Relaxed structures from a DFT study of interstitial He at the inversion domain boundary of the type IDB* on (10-10) in InN (P63mc)

They can include metastable forms and reference structures, such as a clean host or a free molecule. Learned potentials proposed many of the starting structures, and made any amorphous part.

A guest at one site (HeIn144N144), relaxed in r2SCAN:
289
Lattice="10.6427 0 0 0 11.4441 0 0 0 36.9844" pbc="T T T"
In 0 0.011 0.965
In 3.548 0.011 0.965
In 7.095 0.011 0.965
N 0 3.563 0.964
N 3.548 3.563 0.964
N 7.095 3.563 0.964
In 0 5.733 0.965
In 3.548 5.733 0.965
In 7.095 5.733 0.965
N 0 9.285 0.965
N 3.548 9.285 0.964
N 7.095 9.285 0.965
N 1.774 0.701 1.988
N 5.321 0.701 1.988
N 8.869 0.701 1.988
In 1.774 2.872 1.986
In 5.321 2.872 1.986
In 8.869 2.872 1.986
N 1.774 6.424 1.988
N 5.321 6.424 1.988
N 8.869 6.424 1.988
In 1.774 8.594 1.986
In 5.321 8.594 1.986
In 8.869 8.594 1.986
In 1.774 0.012 4.037
In 5.321 0.012 4.037
In 8.869 0.012 4.038
N 1.774 3.563 4.034
N 5.32 3.563 4.034
N 8.869 3.563 4.035
In 1.774 5.734 4.037
In 5.321 5.734 4.037
In 8.869 5.734 4.037
N 1.774 9.285 4.035
N 5.321 9.285 4.035
N 8.869 9.285 4.035
In 0.001 2.868 5.049
In 7.094 2.868 5.049
N 0 0.7 5.058
N 3.547 0.7 5.059
N 7.095 0.7 5.058
In 3.547 2.868 5.051
N 0 6.423 5.057
N 3.548 6.423 5.059
N 7.095 6.423 5.057
In 0 8.59 5.05
In 3.547 8.59 5.051
In 7.095 8.59 5.05
In 0.001 0.013 7.114
In 3.547 0.014 7.115
In 7.093 0.013 7.114
N 0.002 3.571 7.098
N 3.547 3.571 7.1
N 7.093 3.571 7.098
In 0.001 5.736 7.114
In 3.547 5.736 7.115
In 7.094 5.736 7.114
N 0.001 9.293 7.1
N 3.547 9.293 7.101
N 7.093 9.293 7.1
N 1.774 0.689 8.107
N 5.321 0.689 8.107
N 8.869 0.687 8.101
In 1.774 2.896 8.101
In 5.32 2.896 8.101
In 8.869 2.894 8.091
N 1.773 6.411 8.106
N 5.321 6.411 8.106
N 8.869 6.412 8.101
In 1.774 8.618 8.101
In 5.321 8.618 8.101
In 8.869 8.619 8.097
N 8.869 2.877 10.25
In 1.775 0.671 10.268
In 5.32 0.671 10.268
In 8.869 0.671 10.262
N 1.775 2.878 10.262
N 5.32 2.878 10.262
In 1.773 6.392 10.267
In 5.321 6.392 10.267
In 8.869 6.393 10.261
N 1.775 8.599 10.262
N 5.32 8.599 10.262
N 8.869 8.6 10.258
In 7.099 3.555 11.24
In 10.638 3.555 11.24
In -0.001 9.274 11.249
In 7.096 9.274 11.249
In 3.547 3.551 11.258
N 3.547 5.717 11.266
N 7.098 5.719 11.264
N 10.64 5.719 11.264
In 3.547 9.275 11.255
N 3.547 11.44 11.271
N 7.096 11.438 11.263
N 10.641 11.438 11.262
In 3.547 0.707 13.32
In 7.1 0.684 13.314
In 10.638 0.684 13.314
N 3.548 2.875 13.319
N 7.119 2.85 13.291
N 10.619 2.85 13.291
In 3.547 6.421 13.314
In 7.1 6.431 13.313
In 10.638 6.431 13.313
N 3.547 8.588 13.313
N 7.096 8.599 13.308
N 10.641 8.599 13.308
N 1.773 0.008 14.337
N 5.322 0.008 14.337
N 8.869 0.001 14.341
In 1.73 3.534 14.308
In 5.365 3.534 14.308
In 8.869 3.558 14.333
N 1.752 5.727 14.325
N 5.343 5.727 14.324
N 8.869 5.728 14.334
In 1.774 9.278 14.335
In 5.321 9.278 14.335
In 8.869 9.275 14.337
He 3.548 4.616 15.365
In 1.774 0.703 16.388
In 5.321 0.703 16.388
In 8.869 0.696 16.388
N 1.781 2.875 16.382
N 5.315 2.875 16.382
N 8.869 2.868 16.383
In 1.769 6.417 16.391
In 5.326 6.417 16.391
In 8.869 6.416 16.386
N 1.775 8.588 16.386
N 5.321 8.588 16.386
N 8.869 8.587 16.387
N 0.001 0.006 17.411
N 3.548 0.009 17.414
N 7.095 0.006 17.411
In 0.004 3.554 17.408
In 7.092 3.554 17.408
N 3.548 5.727 17.44
N 7.098 5.726 17.414
N 10.64 5.726 17.414
In 0 9.279 17.41
In 3.548 9.279 17.411
In 7.095 9.279 17.41
In 3.548 3.534 17.466
In 0 0.695 19.46
In 3.548 0.68 19.47
In 7.096 0.695 19.46
N 0.002 2.866 19.46
N 3.548 2.85 19.497
N 7.095 2.867 19.46
In 0 6.416 19.462
In 3.548 6.426 19.472
In 7.096 6.416 19.462
N 0 8.587 19.459
N 3.548 8.597 19.464
N 7.096 8.587 19.459
N 1.77 0.003 20.489
N 5.326 0.003 20.489
N 8.869 0.005 20.484
In 1.768 3.559 20.496
In 5.329 3.559 20.496
In 8.87 3.557 20.482
N 1.772 5.728 20.491
N 5.324 5.728 20.491
N 8.869 5.727 20.486
In 1.771 9.278 20.486
In 5.325 9.278 20.486
In 8.87 9.279 20.482
In 1.773 0.694 22.538
In 5.323 0.694 22.538
In 8.87 0.694 22.535
N 1.773 2.865 22.541
N 5.324 2.865 22.541
N 8.87 2.865 22.532
In 1.773 6.416 22.54
In 5.323 6.416 22.54
In 8.87 6.416 22.536
N 1.774 8.587 22.535
N 5.323 8.587 22.535
N 8.87 8.588 22.532
N -0.001 0.006 23.558
N 3.548 0.006 23.558
N 7.097 0.006 23.558
In 3.549 3.561 23.553
In 7.099 3.561 23.554
In 10.641 3.561 23.554
N -0.001 5.728 23.56
N 3.548 5.728 23.559
N 7.098 5.728 23.56
In 0 9.283 23.55
In 3.549 9.283 23.55
In 7.097 9.283 23.55
In 0 0.692 25.615
In 3.549 0.692 25.615
In 7.097 0.692 25.615
N 0 2.857 25.602
N 3.549 2.857 25.602
N 7.097 2.857 25.602
In 0 6.415 25.616
In 3.549 6.415 25.616
In 7.097 6.415 25.616
N 0.001 8.579 25.6
N 3.549 8.579 25.6
N 7.097 8.579 25.6
N 1.775 0.017 26.605
N 5.322 0.017 26.605
N 8.87 0.017 26.606
In 1.775 3.532 26.601
In 5.323 3.532 26.601
In 8.87 3.532 26.603
N 1.775 5.739 26.606
N 5.323 5.739 26.606
N 8.87 5.739 26.607
In 1.775 9.255 26.599
In 5.322 9.255 26.599
In 8.87 9.255 26.6
In 1.775 0.036 28.766
In 5.322 0.036 28.766
In 8.87 0.036 28.766
N 1.775 3.551 28.761
N 5.322 3.551 28.761
N 8.87 3.552 28.763
In 1.775 5.758 28.766
In 5.322 5.758 28.766
In 8.87 5.758 28.768
N 1.775 9.273 28.76
N 5.322 9.273 28.76
N 8.87 9.273 28.761
N 0.001 0.711 29.766
N 3.549 0.711 29.766
N 7.096 0.711 29.766
In 0.001 2.876 29.752
In 3.548 2.876 29.751
In 7.096 2.876 29.752
N 0.001 6.433 29.767
N 3.549 6.433 29.766
N 7.096 6.433 29.767
In 0.001 8.598 29.751
In 3.548 8.598 29.751
In 7.096 8.598 29.751
In 0.001 0.007 31.815
In 3.548 0.007 31.815
In 7.096 0.007 31.815
N 0.001 3.562 31.808
N 3.548 3.562 31.808
N 7.096 3.562 31.808
In 0.001 5.73 31.815
In 3.548 5.73 31.815
In 7.096 5.73 31.815
N 0.001 9.284 31.808
N 3.548 9.284 31.807
N 7.096 9.284 31.808
N 1.775 0.703 32.831
N 5.322 0.703 32.831
N 8.87 0.703 32.831
In 1.775 2.874 32.828
In 5.322 2.874 32.828
In 8.87 2.874 32.829
N 1.775 6.425 32.831
N 5.322 6.425 32.831
N 8.87 6.425 32.831
In 1.775 8.596 32.828
In 5.322 8.596 32.828
In 8.87 8.596 32.828
In 1.774 0.011 34.879
In 5.322 0.011 34.879
In 8.87 0.011 34.88
N 1.774 3.563 34.878
N 5.322 3.563 34.878
N 8.869 3.563 34.878
In 1.774 5.733 34.88
In 5.322 5.733 34.88
In 8.87 5.733 34.88
N 1.774 9.285 34.878
N 5.322 9.285 34.878
N 8.869 9.285 34.878
N 0.001 0.702 35.902
N 3.548 0.702 35.901
N 7.096 0.702 35.901
In 0 2.873 35.901
In 3.548 2.872 35.9
In 7.096 2.873 35.901
N 0.001 6.424 35.902
N 3.548 6.424 35.901
N 7.096 6.424 35.902
In 0 8.595 35.901
In 3.548 8.595 35.9
In 7.096 8.595 35.901

A guest at one site (HeIn144N144), relaxed in r2SCAN:
289
Lattice="10.6427 0 0 0 11.4441 0 0 0 36.9844" pbc="T T T"
In 3.546 0.007 0.961
In 7.095 0.007 0.961
In 10.639 0.007 0.961
N 3.546 3.559 0.958
N 7.097 3.559 0.957
N 10.638 3.559 0.957
In 3.546 5.729 0.959
In 7.097 5.729 0.958
In 10.637 5.729 0.958
N 3.546 9.281 0.961
N 7.096 9.281 0.96
N 10.639 9.281 0.96
N 1.771 0.697 1.982
N 5.321 0.697 1.982
N 8.867 0.697 1.988
In 1.769 2.867 1.976
In 5.322 2.867 1.976
In 8.867 2.868 1.984
N 1.769 6.421 1.976
N 5.322 6.421 1.976
N 8.867 6.419 1.99
In 1.77 8.59 1.98
In 5.321 8.59 1.98
In 8.867 8.59 1.986
In 1.767 0.009 4.032
In 5.323 0.009 4.032
In 8.866 0.009 4.038
N 1.766 3.559 4.022
N 5.323 3.559 4.022
N 8.866 3.56 4.033
In 1.762 5.729 4.022
In 5.327 5.729 4.022
In 8.866 5.731 4.042
N 1.765 9.283 4.028
N 5.324 9.283 4.028
N 8.866 9.281 4.035
In 3.544 2.855 5.028
In 7.092 2.866 5.05
In 10.64 2.866 5.05
N 3.544 6.434 5.016
In 3.544 8.6 5.038
N 3.545 0.687 5.05
N 7.092 0.698 5.06
N 10.64 0.698 5.06
N -0.001 6.417 5.063
N 7.09 6.417 5.063
In 7.092 8.585 5.052
In 10.64 8.585 5.052
In 3.543 0.007 7.11
In 7.092 0.009 7.118
In 10.637 0.01 7.117
N 3.543 3.566 7.056
N 7.089 3.568 7.101
N 10.64 3.568 7.101
In 0.003 5.736 7.125
In 7.083 5.735 7.125
In 3.543 5.752 7.053
N 3.543 9.287 7.094
N 7.09 9.289 7.102
N 10.639 9.289 7.102
N 1.772 0.68 8.109
N 5.315 0.681 8.109
N 8.865 0.688 8.109
In 1.775 2.882 8.086
In 5.311 2.882 8.086
In 8.864 2.896 8.102
N 1.785 6.406 8.112
N 5.301 6.406 8.112
N 8.864 6.406 8.11
In 1.772 8.611 8.101
In 5.315 8.611 8.101
In 8.865 8.614 8.103
He 3.543 4.644 9.187
In 1.771 0.677 10.273
In 5.315 0.677 10.273
In 8.864 0.674 10.271
N 1.785 2.882 10.262
N 5.301 2.882 10.263
N 8.864 2.881 10.264
In 1.775 6.406 10.288
In 5.311 6.406 10.288
In 8.864 6.392 10.273
N 1.771 8.607 10.265
N 5.315 8.607 10.265
N 8.864 8.6 10.265
In 0.003 3.552 11.249
In 7.083 3.552 11.249
N 3.543 0.001 11.28
In 3.543 3.536 11.321
N 3.543 5.721 11.318
N 7.089 5.719 11.274
N 10.639 5.719 11.274
In 3.543 9.281 11.264
In 7.092 9.278 11.257
In 10.637 9.278 11.257
N 7.09 11.443 11.272
N 10.639 11.443 11.272
In 3.544 0.687 13.336
In 7.092 0.702 13.322
In 10.639 0.703 13.322
N -0.001 2.871 13.312
N 7.089 2.87 13.311
In 3.544 6.433 13.347
In 7.091 6.421 13.325
In 10.639 6.421 13.325
N 3.544 8.601 13.324
N 7.092 8.59 13.314
N 10.639 8.589 13.314
N 3.544 2.854 13.358
N 1.764 0.005 14.346
N 5.323 0.005 14.346
N 8.865 0.007 14.339
In 8.865 3.556 14.333
N 8.865 5.727 14.341
In 1.766 9.279 14.343
In 5.322 9.279 14.343
In 8.865 9.279 14.336
In 1.762 3.559 14.352
In 5.326 3.559 14.352
N 1.766 5.729 14.352
N 5.322 5.729 14.352
In 1.769 0.697 16.394
In 5.321 0.697 16.394
In 8.866 0.698 16.389
N 1.769 2.867 16.399
N 5.322 2.867 16.399
N 8.867 2.868 16.385
In 1.769 6.42 16.399
In 5.321 6.42 16.399
In 8.866 6.419 16.39
N 1.77 8.59 16.392
N 5.32 8.59 16.392
N 8.867 8.59 16.387
N 3.545 0.006 17.414
N 7.095 0.006 17.415
N 10.638 0.006 17.415
In 3.545 3.558 17.416
In 7.097 3.558 17.416
In 10.636 3.558 17.416
N 3.545 5.728 17.416
N 7.096 5.728 17.417
N 10.637 5.728 17.417
In 3.545 9.28 17.413
In 7.095 9.28 17.414
In 10.638 9.28 17.414
In 3.546 0.696 19.463
In 7.095 0.696 19.463
In 10.641 0.696 19.463
N 3.546 2.867 19.464
N 7.095 2.867 19.464
N 10.64 2.867 19.464
In 3.546 6.419 19.464
In 7.095 6.419 19.465
In 10.64 6.419 19.465
N 3.546 8.589 19.462
N 7.095 8.589 19.462
N 10.641 8.589 19.462
N 1.772 0.006 20.485
N 5.32 0.006 20.485
N 8.868 0.006 20.486
In 1.772 3.558 20.484
In 5.321 3.558 20.484
In 8.868 3.558 20.487
N 1.772 5.728 20.486
N 5.321 5.728 20.486
N 8.868 5.728 20.488
In 1.772 9.28 20.483
In 5.321 9.28 20.483
In 8.868 9.28 20.485
In 1.774 0.695 22.535
In 5.321 0.695 22.535
In 8.869 0.694 22.536
N 1.774 2.865 22.532
N 5.322 2.865 22.532
N 8.869 2.865 22.534
In 1.773 6.417 22.535
In 5.321 6.417 22.535
In 8.869 6.417 22.537
N 1.774 8.588 22.532
N 5.321 8.588 22.532
N 8.869 8.588 22.533
In 0 3.561 23.549
In 3.548 3.561 23.548
In 7.095 3.561 23.549
In 0 9.283 23.548
In 3.548 9.283 23.548
In 7.095 9.283 23.548
N 0 0.006 23.556
N 3.547 0.006 23.555
N 7.095 0.006 23.556
N 0 5.728 23.556
N 3.547 5.728 23.555
N 7.095 5.728 23.556
In 0.001 0.691 25.612
In 3.548 0.691 25.611
In 7.096 0.691 25.612
N 0.001 2.856 25.598
N 3.548 2.856 25.596
N 7.096 2.856 25.597
In 0.001 6.414 25.613
In 3.548 6.413 25.612
In 7.096 6.414 25.613
N 0.001 8.578 25.597
N 3.548 8.578 25.596
N 7.096 8.578 25.597
N 1.775 0.016 26.602
N 5.322 0.016 26.602
N 8.87 0.016 26.602
In 1.775 3.531 26.597
In 5.322 3.531 26.596
In 8.87 3.531 26.596
N 1.775 5.738 26.602
N 5.322 5.738 26.602
N 8.87 5.738 26.602
In 1.775 9.253 26.597
In 5.322 9.253 26.596
In 8.87 9.253 26.596
In 1.775 0.034 28.763
In 5.322 0.034 28.762
In 8.87 0.034 28.762
N 1.775 3.549 28.757
N 5.322 3.549 28.757
N 8.87 3.549 28.757
In 1.775 5.756 28.762
In 5.322 5.756 28.762
In 8.87 5.756 28.762
N 1.775 9.271 28.757
N 5.322 9.271 28.757
N 8.87 9.271 28.757
In 0.001 2.873 29.746
In 3.549 2.873 29.747
In 7.096 2.873 29.746
In 0.001 8.596 29.747
In 3.549 8.596 29.747
In 7.096 8.596 29.747
N 0.001 0.709 29.762
N 3.549 0.709 29.763
N 7.096 0.709 29.762
N 0.001 6.431 29.761
N 3.549 6.431 29.762
N 7.096 6.431 29.761
In 0.001 0.004 31.811
In 3.548 0.004 31.811
In 7.095 0.004 31.811
N 0.001 3.559 31.803
N 3.548 3.559 31.803
N 7.095 3.559 31.803
In 0.001 5.726 31.81
In 3.548 5.726 31.811
In 7.095 5.726 31.81
N 0.001 9.281 31.803
N 3.548 9.281 31.804
N 7.095 9.281 31.803
N 1.774 0.699 32.827
N 5.322 0.699 32.827
N 8.869 0.699 32.826
In 1.774 2.87 32.824
In 5.322 2.87 32.824
In 8.869 2.87 32.822
N 1.774 6.422 32.826
N 5.322 6.422 32.827
N 8.869 6.422 32.824
In 1.774 8.592 32.824
In 5.322 8.592 32.824
In 8.869 8.593 32.823
In 1.773 0.007 34.876
In 5.321 0.007 34.876
In 8.869 0.007 34.874
N 1.773 3.559 34.873
N 5.321 3.559 34.873
N 8.868 3.559 34.871
In 1.773 5.729 34.875
In 5.322 5.729 34.875
In 8.869 5.729 34.872
N 1.773 9.281 34.874
N 5.321 9.281 34.874
N 8.868 9.281 34.872
N 3.547 0.698 35.897
N 7.095 0.698 35.897
N 10.642 0.698 35.897
In 3.547 2.868 35.894
In 7.096 2.868 35.894
In 10.641 2.868 35.894
N 3.547 6.42 35.895
N 7.096 6.421 35.895
N 10.641 6.421 35.895
In 3.547 8.591 35.896
In 7.096 8.591 35.896
In 10.641 8.591 35.896

A guest at one site (HeIn144N144), relaxed in r2SCAN:
289
Lattice="10.6427 0 0 0 11.4441 0 0 0 36.9844" pbc="T T T"
In 0 0.009 0.964
In 3.546 0.009 0.962
In 7.098 0.009 0.962
N 0 3.56 0.964
N 3.544 3.56 0.963
N 7.099 3.56 0.963
In 0 5.731 0.964
In 3.546 5.731 0.964
In 7.097 5.731 0.964
N 0 9.282 0.963
N 3.546 9.282 0.963
N 7.097 9.282 0.963
N 1.773 0.699 1.988
N 5.322 0.699 1.98
N 8.87 0.699 1.988
In 1.772 2.869 1.989
In 5.322 2.869 1.977
In 8.872 2.869 1.989
N 1.773 6.42 1.989
N 5.322 6.421 1.983
N 8.87 6.42 1.989
In 1.773 8.591 1.987
In 5.322 8.591 1.982
In 8.87 8.591 1.987
In 1.772 0.01 4.039
In 5.322 0.009 4.028
In 8.871 0.01 4.039
N 1.77 3.559 4.039
N 5.322 3.562 4.024
N 8.873 3.559 4.039
In 1.772 5.731 4.039
In 5.322 5.732 4.032
In 8.871 5.731 4.039
N 1.772 9.283 4.036
N 5.322 9.283 4.03
N 8.872 9.283 4.036
In 3.552 2.864 5.041
In 7.091 2.864 5.041
In 3.549 8.588 5.047
In 7.095 8.588 5.047
N 0.001 0.698 5.065
N 3.551 0.698 5.052
N 7.092 0.697 5.052
In 0 2.867 5.069
N 0 6.417 5.067
N 3.549 6.422 5.053
N 7.095 6.422 5.053
In 0 8.586 5.057
In 0 0.014 7.123
In 3.555 0.005 7.107
In 7.089 0.005 7.107
N 0 3.554 7.129
N 3.568 3.583 7.083
N 7.074 3.583 7.083
In 0 5.722 7.123
In 3.552 5.747 7.111
In 7.092 5.746 7.111
N 0 9.293 7.106
N 3.55 9.284 7.097
N 7.093 9.284 7.098
N 1.8 0.685 8.103
N 5.322 0.688 8.109
N 8.843 0.686 8.103
In 1.821 2.909 8.097
In 5.321 2.894 8.105
In 8.822 2.909 8.097
N 1.775 6.408 8.109
N 5.322 6.411 8.111
N 8.868 6.408 8.109
In 1.775 8.617 8.103
In 5.322 8.616 8.103
In 8.868 8.617 8.103
He 0 1.782 9.187
In 1.821 0.655 10.278
In 5.321 0.67 10.27
In 8.822 0.655 10.278
N 1.8 2.879 10.271
N 5.321 2.877 10.266
N 8.843 2.879 10.271
In 1.775 6.392 10.271
In 5.321 6.392 10.271
In 8.868 6.392 10.271
N 1.775 8.601 10.265
N 5.322 8.597 10.264
N 8.868 8.601 10.265
N 0 0.01 11.245
In 0 3.55 11.252
In 3.554 3.559 11.267
In 7.089 3.559 11.267
N 0 5.715 11.269
N 3.55 5.725 11.277
N 7.093 5.724 11.277
In 0 9.286 11.251
In 3.552 9.262 11.263
In 7.091 9.262 11.263
N 3.569 11.426 11.291
N 7.074 11.426 11.291
In 0 0.698 13.305
In 3.552 0.7 13.334
In 7.091 0.7 13.334
N 0 2.866 13.31
N 3.551 2.867 13.322
N 7.092 2.867 13.322
In 0 6.423 13.318
In 3.548 6.42 13.328
In 7.095 6.42 13.328
N 0 8.591 13.308
N 3.549 8.587 13.321
N 7.094 8.587 13.321
N 1.77 0.005 14.335
N 8.873 0.005 14.335
In 1.772 3.554 14.335
In 5.321 3.555 14.346
In 8.871 3.554 14.335
N 1.771 5.726 14.338
N 5.321 5.726 14.344
N 8.871 5.726 14.338
In 1.772 9.277 14.335
In 5.321 9.276 14.342
In 8.871 9.277 14.335
N 5.322 0.002 14.351
In 1.772 0.695 16.386
In 5.322 0.696 16.397
In 8.871 0.695 16.386
N 1.773 2.866 16.386
N 5.321 2.865 16.395
N 8.87 2.866 16.386
In 1.773 6.417 16.388
In 5.321 6.418 16.393
In 8.87 6.417 16.388
N 1.773 8.588 16.386
N 5.321 8.587 16.392
N 8.87 8.588 16.386
N 0 0.004 17.411
N 3.544 0.004 17.412
N 7.099 0.004 17.412
In 0 3.556 17.41
In 3.546 3.556 17.412
In 7.097 3.556 17.412
N 0 5.726 17.411
N 3.546 5.726 17.412
N 7.097 5.726 17.412
In 0 9.277 17.41
In 3.546 9.278 17.411
In 7.097 9.278 17.411
In 0 0.694 19.459
In 3.546 0.694 19.461
In 7.097 0.694 19.461
N 0 2.865 19.459
N 3.547 2.865 19.46
N 7.096 2.865 19.46
In 0 6.416 19.46
In 3.547 6.416 19.46
In 7.096 6.416 19.46
N 0 8.587 19.459
N 3.547 8.587 19.46
N 7.096 8.587 19.46
N 1.773 0.004 20.484
N 5.322 0.004 20.482
N 8.87 0.004 20.484
In 1.773 3.556 20.483
In 5.322 3.556 20.481
In 8.87 3.556 20.483
N 1.774 5.726 20.484
N 5.322 5.726 20.483
N 8.87 5.726 20.484
In 1.774 9.278 20.482
In 5.322 9.278 20.481
In 8.87 9.278 20.482
In 1.774 0.693 22.534
In 5.322 0.693 22.532
In 8.869 0.693 22.534
N 1.774 2.864 22.531
N 5.322 2.864 22.53
N 8.869 2.864 22.531
In 1.774 6.415 22.534
In 5.322 6.415 22.533
In 8.869 6.415 22.534
N 1.774 8.586 22.531
N 5.322 8.586 22.53
N 8.869 8.586 22.531
In 0 3.559 23.548
In 3.548 3.559 23.547
In 7.095 3.559 23.547
In 0 9.281 23.547
In 3.548 9.281 23.547
In 7.095 9.281 23.547
N 0 0.004 23.555
N 3.548 0.005 23.554
N 7.095 0.005 23.554
N 0 5.727 23.555
N 3.548 5.727 23.554
N 7.095 5.727 23.554
In 0 0.691 25.612
In 3.548 0.691 25.611
In 7.095 0.691 25.611
N 0 2.855 25.597
N 3.548 2.855 25.596
N 7.095 2.855 25.596
In 0 6.413 25.612
In 3.548 6.413 25.611
In 7.095 6.413 25.611
N 0 8.577 25.597
N 3.548 8.578 25.596
N 7.095 8.578 25.596
N 1.774 0.015 26.602
N 5.322 0.015 26.602
N 8.869 0.015 26.602
In 1.774 3.53 26.597
In 5.322 3.53 26.597
In 8.869 3.53 26.597
N 1.774 5.737 26.602
N 5.322 5.737 26.602
N 8.869 5.737 26.602
In 1.774 9.253 26.596
In 5.322 9.253 26.596
In 8.869 9.252 26.596
In 1.774 0.034 28.763
In 5.322 0.034 28.763
In 8.869 0.034 28.763
N 1.774 3.549 28.757
N 5.322 3.549 28.757
N 8.869 3.549 28.757
In 1.774 5.756 28.763
In 5.322 5.756 28.763
In 8.869 5.756 28.763
N 1.774 9.271 28.757
N 5.322 9.271 28.757
N 8.869 9.271 28.757
In 0 2.874 29.748
In 3.548 2.874 29.748
In 7.095 2.874 29.748
In 0 8.596 29.748
In 3.548 8.596 29.748
In 7.095 8.596 29.748
N 0 0.709 29.762
N 3.548 0.709 29.763
N 7.095 0.709 29.763
N 0 6.431 29.763
N 3.548 6.431 29.763
N 7.095 6.431 29.763
In 0 0.005 31.812
In 3.548 0.005 31.812
In 7.095 0.005 31.812
N 0 3.56 31.804
N 3.548 3.56 31.805
N 7.095 3.56 31.805
In 0 5.727 31.812
In 3.548 5.727 31.813
In 7.095 5.727 31.813
N 0 9.282 31.804
N 3.548 9.282 31.805
N 7.095 9.282 31.805
N 1.774 0.7 32.828
N 5.322 0.7 32.829
N 8.87 0.7 32.828
In 1.774 2.871 32.826
In 5.322 2.871 32.827
In 8.87 2.871 32.826
N 1.774 6.422 32.828
N 5.322 6.422 32.829
N 8.869 6.422 32.828
In 1.774 8.593 32.826
In 5.322 8.593 32.827
In 8.869 8.593 32.826
In 1.774 0.008 34.877
In 5.322 0.008 34.878
In 8.87 0.008 34.877
N 1.773 3.56 34.875
N 5.322 3.56 34.877
N 8.87 3.56 34.875
In 1.774 5.73 34.877
In 5.322 5.73 34.878
In 8.87 5.73 34.877
N 1.774 9.282 34.876
N 5.322 9.282 34.877
N 8.87 9.282 34.876
N 0 0.699 35.9
N 3.547 0.699 35.899
N 7.096 0.699 35.899
In 0 2.87 35.9
In 3.547 2.87 35.899
In 7.097 2.87 35.898
N 0 6.421 35.9
N 3.547 6.421 35.9
N 7.096 6.421 35.9
In 0 8.592 35.899
In 3.547 8.592 35.899
In 7.096 8.592 35.899
